Relaxed structures: Pm-3m NiAl(110) on Pm-3m NbRh3(100)

4 cells of NiAl(110) on 3 of NbRh3(100), with [001] along [011]; the film is strained by +1.3% and −4.5% in the plane and +2.0% along its normal. The learned potential PET-MAD placed the film on the substrate, for up to three pairs of terminations. DFT then relaxed up to 6 Å on each side of the interface, with the rest of the substrate held and the rest of the film rigid, and the same atoms of each slab alone.

The interface (24 Al, 9 Nb, 24 Ni and 27 Rh atoms), relaxed in r2SCAN+rVV10:
84
Lattice="3.8597 3.8597 0 -7.7194 3.8597 0 0 0 35.84" pbc="T T F"
Rh -1.93 1.93 6.925
Rh 1.93 1.93 6.925
Rh -1.93 5.789 6.925
Nb -7.717 3.859 6.971
Nb -3.857 3.859 6.971
Nb 0.002 3.859 6.971
Rh -0.001 1.928 8.783
Rh -5.791 3.86 8.784
Rh -1.932 3.86 8.784
Rh 1.928 3.86 8.784
Rh -3.86 5.788 8.783
Rh -0.001 5.788 8.783
Rh -1.929 1.93 10.733
Rh 1.93 1.93 10.733
Rh -1.929 5.789 10.733
Nb -0.001 0.001 10.771
Nb -3.86 3.86 10.771
Nb -0.001 3.86 10.771
Rh -5.793 3.865 12.642
Rh -1.927 3.854 12.642
Rh 1.93 3.86 12.647
Rh -3.862 5.794 12.642
Rh 0.002 5.785 12.642
Rh 0.001 1.929 12.652
Nb -0.015 0.018 14.641
Rh -1.928 1.925 14.584
Rh 1.929 1.935 14.588
Nb 0.016 3.843 14.631
Nb -3.86 3.86 14.639
Rh -1.931 5.79 14.557
Rh -5.784 3.847 16.419
Rh -1.932 3.869 16.415
Rh -3.844 5.785 16.423
Rh -0.013 5.791 16.42
Rh -0.002 1.935 16.525
Rh 1.927 3.863 16.521
Al -3.843 3.846 18.267
Al -1.914 5.776 18.259
Al -0.934 0.938 18.611
Al 0.982 2.88 18.611
Ni -1.408 3.308 18.748
Ni 0.554 5.27 18.749
Ni -6.269 4.374 18.763
Ni -4.368 6.274 18.765
Ni -4.8 2.873 20.469
Ni -2.869 4.803 20.468
Ni 0.024 1.91 20.688
Al -2.396 2.399 20.724
Ni 1.953 3.84 20.686
Al -0.468 4.332 20.704
Al -5.273 5.279 20.733
Al -3.342 7.205 20.715
Al -0.939 0.942 22.744
Al 0.993 2.872 22.745
Al -3.832 3.836 22.663
Al -1.902 5.766 22.668
Ni -1.416 3.352 22.764
Ni -6.248 4.319 22.769
Ni 0.511 5.28 22.765
Ni -4.316 6.251 22.771
Ni 0.027 1.907 24.8
Al -2.385 2.389 24.79
Ni -4.797 2.872 24.8
Ni 1.957 3.837 24.8
Al -0.455 4.319 24.79
Ni -2.867 4.802 24.8
Al -5.28 5.284 24.79
Al -3.35 7.214 24.79
Ni -1.419 3.353 26.809
Ni -6.244 4.318 26.809
Ni 0.511 5.283 26.809
Ni -4.314 6.248 26.809
Al -0.937 0.941 26.857
Al 0.993 2.871 26.857
Al -3.832 3.836 26.857
Al -1.902 5.766 26.857
Ni 0.03 1.905 28.826
Ni -4.795 2.87 28.826
Ni 1.96 3.835 28.826
Ni -2.865 4.8 28.826
Al -2.382 2.39 28.966
Al -0.453 4.32 28.966
Al -5.277 5.285 28.966
Al -3.347 7.215 28.966

The strained slab of Pm-3m NiAl(110) alone (24 Al and 24 Ni atoms), relaxed in r2SCAN+rVV10:
48
Lattice="3.8597 3.8597 0 -7.7194 3.8597 0 0 0 24" pbc="T T F"
Al -0.935 0.941 6.748
Al 0.995 2.87 6.748
Al -3.83 3.835 6.748
Al -1.9 5.765 6.748
Ni -1.417 3.353 6.955
Ni -6.242 4.318 6.955
Ni 0.513 5.283 6.955
Ni -4.312 6.248 6.955
Ni 0.03 1.905 8.906
Al -2.382 2.388 8.915
Ni -4.794 2.87 8.906
Ni 1.96 3.835 8.906
Al -0.452 4.317 8.915
Ni -2.865 4.8 8.906
Al -5.277 5.282 8.915
Al -3.347 7.212 8.915
Al -0.933 0.939 10.967
Al 0.996 2.869 10.967
Ni -1.416 3.351 10.971
Al -3.828 3.834 10.967
Ni -6.24 4.316 10.971
Ni 0.514 5.281 10.971
Al -1.898 5.764 10.967
Ni -4.311 6.246 10.971
Ni 0.033 1.903 13.031
Al -2.38 2.385 13.021
Ni -4.792 2.868 13.031
Ni 1.962 3.833 13.031
Al -0.45 4.315 13.021
Ni -2.862 4.798 13.031
Al -5.275 5.28 13.021
Al -3.345 7.21 13.021
Ni -1.414 3.349 15.04
Ni -6.239 4.314 15.04
Ni 0.516 5.279 15.04
Ni -4.309 6.244 15.04
Al -0.932 0.937 15.088
Al 0.998 2.867 15.088
Al -3.827 3.832 15.088
Al -1.897 5.762 15.088
Ni 0.035 1.902 17.056
Ni -4.79 2.866 17.056
Ni 1.965 3.831 17.056
Ni -2.86 4.796 17.056
Al -2.377 2.386 17.197
Al -0.447 4.316 17.197
Al -5.272 5.281 17.197
Al -3.342 7.211 17.197

The interface (24 Al, 9 Nb, 24 Ni and 27 Rh atoms), relaxed in r2SCAN+rVV10:
84
Lattice="3.8597 3.8597 0 -7.7194 3.8597 0 0 0 35.84" pbc="T T F"
Rh -3.858 1.93 6.893
Rh 0.002 1.93 6.893
Rh -5.787 3.857 6.893
Rh -1.927 3.857 6.893
Rh 1.932 3.857 6.893
Rh -3.858 5.789 6.893
Nb 0 0 8.649
Nb -3.859 3.859 8.649
Nb 0 3.859 8.649
Rh -1.93 1.929 8.69
Rh 1.93 1.929 8.69
Rh -1.93 5.788 8.69
Rh 0.001 1.929 10.625
Rh -5.791 3.859 10.626
Rh -1.931 3.859 10.626
Rh 1.929 3.859 10.626
Rh -3.859 5.788 10.625
Rh 0.001 5.788 10.625
Rh -1.934 1.937 12.542
Nb -3.86 3.859 12.507
Nb 0 3.858 12.511
Nb 3.858 3.859 12.511
Rh -5.786 5.78 12.542
Rh -1.931 5.788 12.553
Rh 1.929 3.859 14.445
Rh -3.864 1.942 14.522
Rh -0.001 1.929 14.455
Rh -5.779 3.854 14.52
Rh -1.944 3.862 14.519
Rh -3.859 5.773 14.523
Nb -3.862 3.854 16.317
Nb -0.028 3.876 16.286
Nb -3.835 7.701 16.287
Rh -1.857 1.848 16.409
Rh 1.854 2.01 16.41
Rh -1.934 5.785 16.547
Al -0.009 1.927 18.41
Al 1.921 3.856 18.408
Ni -2.492 2.477 18.733
Al -4.854 2.872 18.713
Ni -0.518 4.367 18.724
Al -2.887 4.84 18.713
Ni -5.25 5.233 18.736
Ni -3.364 7.202 18.726
Ni -0.962 0.946 20.537
Ni 0.938 2.905 20.537
Al -1.454 3.356 20.734
Ni -3.871 3.855 20.723
Al -6.289 4.354 20.735
Al 0.487 5.299 20.735
Ni -1.942 5.785 20.744
Al -4.371 6.271 20.737
Al -0.013 1.926 22.709
Al 1.917 3.855 22.709
Ni -2.43 2.413 22.799
Al -4.836 2.892 22.784
Ni -0.493 4.336 22.777
Al -2.908 4.819 22.784
Ni -5.314 5.298 22.8
Ni -3.392 7.234 22.778
Ni -0.977 0.961 24.832
Ni 0.953 2.89 24.832
Al -1.46 3.373 24.822
Ni -3.872 3.855 24.832
Al -6.285 4.338 24.822
Al 0.47 5.303 24.822
Ni -1.942 5.785 24.832
Al -4.355 6.267 24.822
Ni -2.424 2.407 26.841
Ni -0.494 4.337 26.841
Ni -5.319 5.302 26.841
Ni -3.389 7.232 26.841
Al -0.012 1.925 26.89
Al -4.836 2.89 26.89
Al 1.918 3.855 26.89
Al -2.907 4.82 26.89
Ni -0.975 0.959 28.858
Ni 0.955 2.889 28.858
Ni -3.87 3.854 28.858
Ni -1.94 5.784 28.858
Al -1.457 3.374 28.998
Al -6.282 4.339 28.998
Al 0.473 5.304 28.998
Al -4.352 6.269 28.998
